Relaxed structures from a DFT study of Ti on Al's site at the antiphase boundary on (111) in Al3Sc (Pm-3m)

They can include metastable forms and reference structures, such as a clean host or a free molecule. Learned potentials proposed many of the starting structures, and made any amorphous part.

A guest at one site (Al89Sc30Ti, net moment 1.6 μB), relaxed in r2SCAN:
120
Lattice="8.6692 -5.0052 0 0 10.0104 0 -1.3245 -0.7647 23.8138" pbc="T T T"
Sc 5.725 -3.374 1.199
Al 1.391 -0.871 1.204
Al 4.28 -0.871 1.204
Al 7.171 -0.873 1.201
Al -0.054 1.632 1.203
Sc 2.835 1.632 1.202
Al 5.725 1.631 1.203
Al 1.391 4.135 1.203
Al 4.281 4.135 1.203
Al 7.171 4.134 1.204
Sc -0.054 6.637 1.198
Al 2.834 6.637 1.206
Al 7.166 -4.205 3.571
Sc 2.839 -1.702 3.56
Al 5.728 -1.708 3.567
Al 1.394 0.801 3.57
Al 4.28 0.8 3.571
Al 7.177 0.801 3.565
Sc -0.053 3.302 3.551
Al 2.836 3.302 3.571
Sc 5.726 3.299 3.555
Al 1.388 5.809 3.569
Al 4.286 5.807 3.569
Al -0.054 8.304 3.57
Al 4.288 -2.528 5.929
Al 7.181 -2.533 5.927
Sc -0.053 -0.035 5.942
Al 2.845 -0.037 5.937
Sc 5.736 -0.038 5.929
Al 1.392 2.477 5.92
Al 4.299 2.475 5.935
Al 7.171 2.468 5.927
Al -0.047 4.973 5.924
Sc 2.841 4.982 5.942
Al 5.729 4.973 5.923
Al 1.403 7.483 5.93
Sc 5.734 -3.375 8.304
Al 1.387 -0.854 8.302
Al 7.167 -0.857 8.292
Al 4.317 -0.822 8.347
Al -0.058 1.633 8.307
Al 5.714 1.618 8.327
Sc 2.816 1.661 8.288
Al 7.183 4.139 8.289
Al 1.41 4.167 8.3
Al 4.27 4.154 8.294
Sc -0.039 6.649 8.297
Al 2.845 6.66 8.299
Sc 2.843 -1.688 10.602
Sc -0.042 3.331 10.566
Sc 5.751 3.351 10.576
Al 1.406 0.813 10.723
Al 7.134 0.811 10.688
Al 4.295 5.838 10.733
Al 7.195 -4.17 10.77
Al 5.739 -1.65 10.766
Ti 4.269 0.866 10.767
Al 2.868 3.337 10.77
Al 1.396 5.824 10.774
Al -0.041 8.325 10.774
Al 4.368 -2.473 13.089
Al 0.045 0.012 13.143
Al 2.919 0.018 13.083
Al 5.773 0.013 13.071
Al 1.475 2.537 13.073
Al 7.235 2.521 13.074
Al -0.003 5.029 13.079
Al 2.904 5.041 13.108
Al 5.818 5.032 13.083
Sc 7.272 -2.496 13.283
Sc 4.353 2.543 13.287
Sc 1.461 7.519 13.291
Al 5.835 1.68 15.547
Sc 1.491 4.196 15.535
Sc 7.275 4.193 15.549
Al 5.82 -3.324 15.563
Al 1.499 -0.801 15.559
Sc 4.386 -0.823 15.573
Al 7.272 -0.803 15.552
Al 0.06 1.687 15.561
Al 2.93 1.676 15.56
Al 4.387 4.205 15.568
Al 0.032 6.688 15.563
Al 2.946 6.693 15.558
Al 7.28 -4.142 17.927
Al 2.935 -1.65 17.928
Al 5.837 -1.646 17.934
Sc 1.502 0.858 17.92
Al 4.39 0.863 17.928
Sc 7.277 0.858 17.914
Al 0.049 3.358 17.921
Al 2.944 3.364 17.927
Al 5.825 3.357 17.922
Al 1.497 5.867 17.926
Sc 4.39 5.867 17.918
Al 0.053 8.366 17.93
Al 4.395 -2.473 20.289
Sc 7.286 -2.474 20.304
Al 0.057 0.028 20.29
Al 2.955 0.027 20.288
Al 5.837 0.027 20.29
Al 1.506 2.536 20.286
Sc 4.396 2.531 20.3
Al 7.284 2.534 20.286
Al 0.065 5.033 20.283
Al 2.946 5.032 20.288
Al 5.844 5.031 20.285
Sc 1.504 7.537 20.303
Al 5.842 -3.306 22.653
Al 1.508 -0.803 22.653
Sc 4.398 -0.804 22.657
Al 7.288 -0.805 22.652
Al 0.062 1.7 22.653
Al 2.953 1.699 22.653
Al 5.841 1.699 22.654
Sc 1.507 4.202 22.655
Al 4.397 4.202 22.652
Sc 7.287 4.202 22.655
Al 0.063 6.705 22.653
Al 2.952 6.705 22.654

A guest at one site (Al89Sc30Ti, net moment 0.8 μB), relaxed in r2SCAN:
120
Lattice="8.6692 -5.0052 0 0 10.0104 0 -1.3245 -0.7647 23.8138" pbc="T T T"
Sc 5.717 -3.373 1.199
Al 1.382 -0.87 1.204
Al 4.272 -0.87 1.203
Al 7.164 -0.872 1.203
Al -0.062 1.632 1.204
Sc 2.829 1.633 1.202
Al 5.717 1.633 1.202
Al 1.383 4.135 1.203
Al 4.273 4.135 1.202
Al 7.163 4.135 1.203
Sc -0.063 6.637 1.199
Al 2.827 6.64 1.203
Al 7.159 -4.208 3.573
Sc 2.825 -1.702 3.561
Al 5.719 -1.712 3.574
Al 1.383 0.798 3.574
Al 4.27 0.797 3.574
Al 7.167 0.799 3.569
Sc -0.061 3.298 3.561
Al 2.825 3.3 3.574
Sc 5.715 3.299 3.556
Al 1.377 5.809 3.574
Al 4.275 5.807 3.569
Al -0.065 8.304 3.573
Al 4.277 -2.539 5.926
Al 7.177 -2.538 5.939
Al 2.826 -0.04 5.949
Sc 5.722 -0.04 5.941
Al 1.378 2.468 5.949
Al 4.282 2.472 5.94
Al 7.165 2.469 5.931
Al -0.06 4.973 5.926
Sc 2.826 4.975 5.941
Al 5.72 4.97 5.931
Al 1.39 7.484 5.939
Sc -0.061 -0.035 5.951
Sc 5.717 -3.372 8.306
Al 4.294 -0.863 8.296
Al 7.164 -0.877 8.293
Sc 2.847 1.644 8.311
Al 5.724 1.624 8.304
Al 4.269 4.145 8.304
Al 7.181 4.146 8.302
Al 1.4 4.15 8.296
Sc -0.061 6.637 8.306
Al 2.823 6.643 8.293
Al 1.363 -0.827 8.386
Al -0.035 1.593 8.386
Sc 2.883 -1.732 10.587
Sc 5.747 3.318 10.571
Sc -0.058 3.362 10.587
Al 4.292 0.79 10.747
Al 7.174 0.835 10.715
Al 2.83 3.322 10.747
Al 4.31 5.796 10.715
Al 7.245 -4.193 10.771
Al 5.754 -1.699 10.769
Al 1.406 5.832 10.769
Al -0.009 8.371 10.771
Ti 1.442 0.833 10.961
Al 4.386 -2.508 13.082
Al 2.946 -0.014 13.103
Al 5.835 0.015 13.096
Al 7.251 2.524 13.072
Al 1.46 2.558 13.103
Al 2.93 5.046 13.096
Al 5.812 5.018 13.072
Al 0.021 5.053 13.082
Al 0.04 0.023 13.163
Sc 4.333 2.502 13.232
Sc 7.289 -2.5 13.272
Sc 1.48 7.562 13.272
Al 5.819 -3.314 15.545
Sc 4.393 -0.802 15.526
Al 7.279 -0.793 15.545
Al 5.843 1.702 15.531
Sc 1.502 4.205 15.526
Al 4.395 4.209 15.531
Sc 7.287 4.207 15.53
Al 0.039 6.696 15.545
Al 2.953 6.7 15.545
Al 1.506 -0.794 15.565
Al 0.066 1.701 15.565
Al 2.936 1.695 15.562
Al 7.282 -4.137 17.917
Al 2.942 -1.64 17.915
Al 5.837 -1.636 17.913
Sc 1.505 0.869 17.927
Al 4.393 0.869 17.914
Sc 7.282 0.868 17.907
Al 0.051 3.368 17.915
Al 2.949 3.37 17.914
Al 5.829 3.366 17.902
Al 1.502 5.873 17.913
Sc 4.393 5.872 17.907
Al 0.058 8.375 17.917
Al 4.394 -2.466 20.276
Sc 7.284 -2.469 20.292
Al 0.055 0.032 20.285
Al 2.953 0.033 20.281
Al 5.837 0.033 20.279
Al 1.505 2.541 20.281
Sc 4.394 2.537 20.29
Al 7.283 2.54 20.278
Al 0.061 5.039 20.276
Al 2.947 5.039 20.279
Al 5.841 5.038 20.278
Sc 1.504 7.543 20.292
Al 5.837 -3.304 22.649
Sc 4.394 -0.802 22.649
Al 7.284 -0.802 22.649
Al 2.948 1.702 22.649
Al 5.837 1.701 22.648
Sc 1.503 4.206 22.649
Al 4.392 4.204 22.648
Al 0.057 6.707 22.649
Al 2.947 6.709 22.649
Al 1.503 -0.802 22.651
Al 0.058 1.703 22.651
Sc 7.281 4.204 22.651

A guest at one site (Al89Sc30Ti, net moment 2 μB), relaxed in r2SCAN:
120
Lattice="8.6692 -5.0052 0 0 10.0104 0 -1.3245 -0.7647 23.8138" pbc="T T T"
Sc 5.724 -3.376 1.198
Al 1.389 -0.871 1.199
Al 4.279 -0.872 1.202
Al 7.168 -0.872 1.199
Al -0.056 1.631 1.2
Sc 2.835 1.629 1.199
Al 5.724 1.631 1.2
Al 1.387 4.133 1.201
Al 4.279 4.133 1.2
Al 7.17 4.134 1.201
Sc -0.058 6.637 1.194
Al 2.832 6.639 1.201
Sc 5.726 3.298 3.549
Al 7.16 -4.209 3.572
Sc 2.834 -1.703 3.555
Al 5.723 -1.708 3.564
Al 1.391 0.797 3.561
Al 4.274 0.804 3.575
Al 7.169 0.797 3.563
Sc -0.057 3.294 3.555
Al 2.837 3.293 3.566
Al 1.377 5.808 3.556
Al 4.285 5.802 3.563
Al -0.056 8.301 3.566
Al 4.274 -2.539 5.931
Al 7.172 -2.538 5.925
Sc -0.046 -0.029 5.933
Al 2.837 -0.026 5.922
Sc 5.725 -0.045 5.935
Al 1.393 2.475 5.93
Al 7.167 2.469 5.923
Al -0.064 4.97 5.93
Sc 2.807 4.987 5.905
Al 1.39 7.486 5.934
Al 4.298 2.499 5.969
Al 5.71 4.953 5.963
Sc 5.741 -3.323 8.313
Al 1.362 -0.87 8.299
Al 4.288 -0.848 8.297
Al 7.165 -0.842 8.296
Al -0.061 1.636 8.3
Sc 2.81 1.612 8.317
Al 5.701 1.67 8.292
Al 7.14 4.147 8.288
Al 1.412 4.155 8.301
Ti 4.259 4.174 8.333
Sc -0.064 6.647 8.305
Al 2.828 6.63 8.305
Sc 2.839 -1.663 10.577
Sc -0.058 3.32 10.578
Sc 5.739 3.309 10.612
Al 1.394 0.824 10.737
Al 7.162 0.805 10.714
Al 4.265 5.821 10.704
Al 7.19 -4.192 10.783
Al 5.728 -1.689 10.784
Al 4.292 0.828 10.786
Al 2.865 3.335 10.754
Al 1.387 5.835 10.774
Al -0.042 8.329 10.771
Al 4.365 -2.477 13.081
Al 0.049 0.022 13.134
Al 2.926 0.01 13.092
Al 5.824 0.013 13.136
Al 1.486 2.535 13.077
Al 7.261 2.515 13.095
Al 0.033 5.023 13.082
Al 2.935 5.017 13.121
Al 5.808 5.023 13.088
Sc 7.267 -2.486 13.282
Sc 4.378 2.511 13.299
Sc 1.48 7.526 13.278
Sc 1.507 4.199 15.545
Sc 7.279 4.201 15.55
Al 5.822 -3.314 15.556
Al 1.505 -0.799 15.553
Sc 4.392 -0.803 15.558
Al 7.286 -0.797 15.553
Al 0.066 1.695 15.554
Al 2.935 1.687 15.564
Al 5.846 1.693 15.561
Al 4.394 4.211 15.557
Al 0.044 6.694 15.555
Al 2.956 6.702 15.551
Al 7.284 -4.139 17.925
Al 2.94 -1.644 17.924
Al 5.841 -1.637 17.929
Sc 1.505 0.864 17.916
Al 4.396 0.866 17.931
Sc 7.287 0.865 17.914
Al 0.052 3.363 17.92
Al 2.952 3.367 17.928
Al 5.831 3.363 17.924
Al 1.506 5.872 17.926
Sc 4.396 5.872 17.913
Al 0.063 8.371 17.927
Al 4.398 -2.467 20.284
Sc 7.289 -2.47 20.299
Al 0.061 0.03 20.287
Al 2.957 0.03 20.283
Al 5.841 0.03 20.285
Al 1.509 2.539 20.283
Sc 4.398 2.535 20.301
Al 7.289 2.538 20.283
Al 0.068 5.036 20.282
Al 2.951 5.035 20.286
Al 5.847 5.035 20.283
Sc 1.509 7.54 20.3
Al 7.288 -0.804 22.65
Sc 7.287 4.203 22.65
Al 0.064 6.705 22.649
Al 5.844 -3.304 22.651
Al 1.507 -0.804 22.652
Sc 4.398 -0.802 22.65
Al 0.062 1.7 22.651
Al 2.953 1.699 22.651
Al 5.842 1.7 22.65
Sc 1.507 4.203 22.652
Al 4.398 4.201 22.65
Al 2.952 6.707 22.65

A guest at one site (Al89Sc30Ti, net moment 2.1 μB), relaxed in r2SCAN:
120
Lattice="8.6692 -5.0052 0 0 10.0104 0 -1.3245 -0.7647 23.8138" pbc="T T T"
Al 8.598 -3.402 1.214
Sc 5.699 -3.334 1.201
Al 4.266 -0.853 1.204
Al 7.166 -0.869 1.203
Sc 2.83 1.634 1.202
Al 5.731 1.665 1.192
Al 1.394 4.121 1.204
Al 4.307 4.131 1.192
Ti 7.165 4.137 1.204
Sc -0.038 6.602 1.201
Al 2.83 6.64 1.203
Al 1.353 9.147 1.214
Al 7.179 -4.22 3.547
Al -0.065 8.327 3.547
Sc 2.848 -1.704 3.564
Al 5.731 -1.71 3.586
Al 1.395 0.805 3.577
Al 4.274 0.798 3.571
Al 7.173 0.813 3.57
Sc -0.052 3.319 3.564
Al 2.828 3.303 3.571
Sc 5.701 3.292 3.592
Al 1.385 5.818 3.586
Al 4.291 5.806 3.57
Al 4.284 -2.528 5.939
Al 7.182 -2.53 5.932
Al 2.842 -0.03 5.935
Sc 5.732 -0.03 5.946
Al 1.395 2.477 5.935
Al 7.182 2.476 5.936
Al -0.048 4.974 5.939
Sc 2.84 4.979 5.946
Al 5.735 4.982 5.936
Al 1.4 7.485 5.932
Sc -0.043 -0.025 5.958
Al 4.287 2.475 5.951
Sc 5.733 -3.365 8.312
Al 1.39 -0.86 8.308
Al 4.3 -0.856 8.305
Al 7.168 -0.861 8.305
Al -0.049 1.634 8.308
Sc 2.841 1.64 8.315
Al 5.728 1.63 8.307
Al 4.275 4.145 8.307
Al 1.409 4.152 8.305
Al 7.19 4.151 8.307
Sc -0.048 6.647 8.312
Al 2.839 6.638 8.305
Sc 2.853 -1.689 10.581
Sc -0.037 3.315 10.581
Sc 5.744 3.316 10.577
Al 1.401 0.809 10.721
Al 7.18 0.81 10.725
Al 4.291 5.814 10.725
Al 7.192 -4.188 10.778
Al 5.747 -1.69 10.776
Al 4.301 0.818 10.779
Al 2.859 3.316 10.779
Al 1.41 5.822 10.776
Al -0.031 8.322 10.778
Al 4.37 -2.481 13.079
Al 0.045 0.026 13.129
Al 2.926 0.019 13.078
Al 5.826 0.028 13.133
Al 1.48 2.525 13.078
Al 7.259 2.525 13.08
Al 0.037 5.025 13.079
Al 2.937 5.032 13.133
Al 5.817 5.024 13.08
Sc 7.263 -2.479 13.28
Sc 4.373 2.525 13.282
Sc 1.485 7.53 13.28
Sc 4.388 -0.805 15.541
Sc 1.497 4.203 15.541
Sc 7.276 4.201 15.546
Al 5.819 -3.316 15.553
Al 1.5 -0.798 15.551
Al 7.28 -0.796 15.552
Al 0.059 1.698 15.551
Al 2.927 1.69 15.552
Al 5.84 1.697 15.552
Al 4.389 4.209 15.552
Al 0.038 6.697 15.553
Al 2.95 6.703 15.552
Al 7.276 -4.138 17.921
Al 2.933 -1.645 17.916
Al 5.832 -1.64 17.923
Sc 1.498 0.865 17.904
Al 4.385 0.863 17.92
Sc 7.275 0.864 17.909
Al 0.042 3.363 17.916
Al 2.94 3.366 17.92
Al 5.821 3.361 17.916
Al 1.496 5.871 17.923
Sc 4.385 5.869 17.909
Al 0.055 8.37 17.921
Al 4.385 -2.468 20.274
Sc 7.274 -2.472 20.297
Al 0.057 0.033 20.269
Al 2.944 0.027 20.277
Al 5.83 0.032 20.287
Al 1.495 2.536 20.277
Sc 4.38 2.529 20.286
Al 7.271 2.531 20.277
Al 0.055 5.032 20.274
Al 2.942 5.033 20.287
Al 5.827 5.032 20.277
Sc 1.497 7.535 20.297
Sc 4.384 -0.817 22.646
Al 7.272 -0.799 22.64
Al 2.941 1.698 22.644
Sc 1.484 4.206 22.646
Sc 7.302 4.216 22.616
Al 2.944 6.697 22.64
Al 5.834 -3.313 22.652
Al 1.505 -0.804 22.654
Al 0.056 1.706 22.654
Al 5.819 1.719 22.678
Al 4.398 4.18 22.678
Al 0.048 6.709 22.652

A guest at one site (Al89Sc30Ti, net moment 2.1 μB), relaxed in r2SCAN:
120
Lattice="8.6692 -5.0052 0 0 10.0104 0 -1.3245 -0.7647 23.8138" pbc="T T T"
Sc 5.74 -3.333 1.202
Al 4.274 -0.869 1.204
Al 7.174 -0.854 1.204
Al -0.061 1.635 1.203
Sc 2.807 1.596 1.201
Al 5.707 1.668 1.193
Al 1.415 4.142 1.216
Ti 4.272 4.138 1.203
Al 7.13 4.131 1.193
Sc -0.061 6.639 1.201
Al 2.84 6.608 1.214
Al 1.376 9.126 1.203
Al 2.83 3.322 3.547
Al 4.258 5.792 3.545
Al 7.145 -4.203 3.573
Sc 2.817 -1.687 3.563
Al 5.705 -1.709 3.585
Al 1.38 0.812 3.581
Al 4.263 0.811 3.572
Al 7.161 0.799 3.568
Sc -0.083 3.302 3.564
Sc 5.734 3.292 3.594
Al 1.371 5.811 3.58
Al -0.062 8.307 3.57
Al 4.265 -2.535 5.928
Al 7.165 -2.523 5.944
Sc -0.071 -0.025 5.945
Al 2.819 -0.033 5.939
Sc 5.705 -0.03 5.946
Al 1.378 2.477 5.929
Al 4.265 2.482 5.941
Al 7.161 2.47 5.945
Al -0.072 4.976 5.935
Al 5.704 4.983 5.936
Al 1.384 7.487 5.94
Sc 2.813 4.981 5.958
Sc 5.712 -3.365 8.312
Al 1.373 -0.862 8.307
Al 4.282 -0.854 8.303
Al 7.15 -0.862 8.307
Al -0.07 1.634 8.305
Sc 2.822 1.641 8.31
Al 5.711 1.63 8.306
Al 4.259 4.145 8.308
Al 1.39 4.152 8.305
Al 7.175 4.152 8.302
Sc -0.066 6.646 8.317
Al 2.819 6.639 8.309
Sc 2.846 -1.689 10.582
Sc -0.045 3.316 10.581
Sc 5.736 3.317 10.576
Al 1.391 0.809 10.723
Al 7.17 0.808 10.726
Al 4.281 5.815 10.725
Al 7.182 -4.187 10.777
Al 5.74 -1.69 10.775
Al 4.292 0.818 10.777
Al 2.851 3.316 10.778
Al 1.401 5.824 10.777
Al -0.039 8.323 10.779
Al 4.37 -2.48 13.079
Al 0.049 0.026 13.132
Al 2.929 0.018 13.08
Al 5.829 0.025 13.131
Al 1.481 2.525 13.079
Al 7.26 2.528 13.08
Al 0.039 5.022 13.08
Al 2.94 5.033 13.132
Al 5.818 5.023 13.081
Sc 7.265 -2.481 13.279
Sc 4.375 2.523 13.278
Sc 1.484 7.53 13.279
Sc 4.398 -0.804 15.542
Al 5.851 1.697 15.549
Sc 1.508 4.201 15.545
Al 4.4 4.21 15.55
Sc 7.289 4.202 15.543
Al 2.961 6.701 15.549
Al 5.829 -3.315 15.555
Al 1.51 -0.797 15.552
Al 7.29 -0.798 15.55
Al 0.071 1.696 15.55
Al 2.938 1.69 15.553
Al 0.05 6.695 15.553
Al 7.293 -4.14 17.922
Al 2.948 -1.644 17.918
Al 5.848 -1.64 17.921
Sc 1.516 0.863 17.909
Al 4.403 0.863 17.92
Sc 7.292 0.865 17.904
Al 0.056 3.36 17.917
Al 2.959 3.366 17.921
Al 5.841 3.361 17.916
Al 1.512 5.872 17.922
Sc 4.404 5.868 17.909
Al 0.069 8.372 17.922
Al 4.409 -2.469 20.274
Sc 7.298 -2.475 20.298
Al 0.069 0.027 20.277
Al 2.964 0.032 20.284
Al 5.848 0.025 20.281
Al 1.522 2.53 20.277
Sc 4.412 2.529 20.286
Al 7.298 2.537 20.277
Al 0.068 5.037 20.266
Al 2.966 5.031 20.28
Al 5.851 5.033 20.283
Sc 1.52 7.538 20.298
Al 5.846 -3.314 22.64
Al 1.518 -0.799 22.64
Sc 4.405 -0.817 22.647
Al 5.848 1.699 22.645
Sc 1.487 4.215 22.615
Sc 7.305 4.205 22.646
Al 7.284 -0.805 22.656
Al 0.072 1.702 22.653
Al 2.969 1.717 22.679
Al 4.392 4.182 22.678
Al 0.064 6.711 22.654
Al 2.955 6.698 22.653
